Relaxed structures from a DFT study of the gas-phase silylation Rh(C2H4)2(acac) + SiH4 → Rh(C2H4)2(SiH3) + Hacac; Hacac: acetylacetone (enol), acac: acetylacetonate

They can include metastable forms and fragments. Learned potentials proposed many of the starting structures.

An intermediate (9 C, 19 H, 2 O, 1 Rh and 1 Si atoms, singlet), relaxed in ωB97X-D3(BJ):
32
pbc="F F F"
Rh -0.249 0.001 -0.914
C -0.133 -2.328 -1.035
H 0.945 -2.505 -1.043
H -0.687 -2.642 -1.923
C -0.775 -2.005 0.128
H -1.864 -2.03 0.206
H -0.222 -1.899 1.065
C -1.694 1.126 -2.064
H -1.324 1.372 -3.063
H -1.984 1.979 -1.445
C -2.2 -0.139 -1.779
H -2.215 -0.912 -2.552
H -2.896 -0.261 -0.946
C -1.393 1.634 3.059
H -2.284 1.017 3.248
H -0.816 1.741 3.987
H -1.745 2.626 2.735
C -0.591 1.012 1.933
O -1.23 0.793 0.872
C 0.783 0.736 2.164
H 1.162 0.991 3.154
C 1.718 0.185 1.276
C 3.14 -0.014 1.754
H 3.814 0.576 1.114
H 3.416 -1.072 1.629
H 3.28 0.281 2.802
O 1.533 -0.195 0.072
Si 0.868 -0.304 -2.908
H 2.106 -1.119 -2.753
H 0.259 1.411 -1.273
H 0 -1.012 -3.905
H 1.279 0.955 -3.596
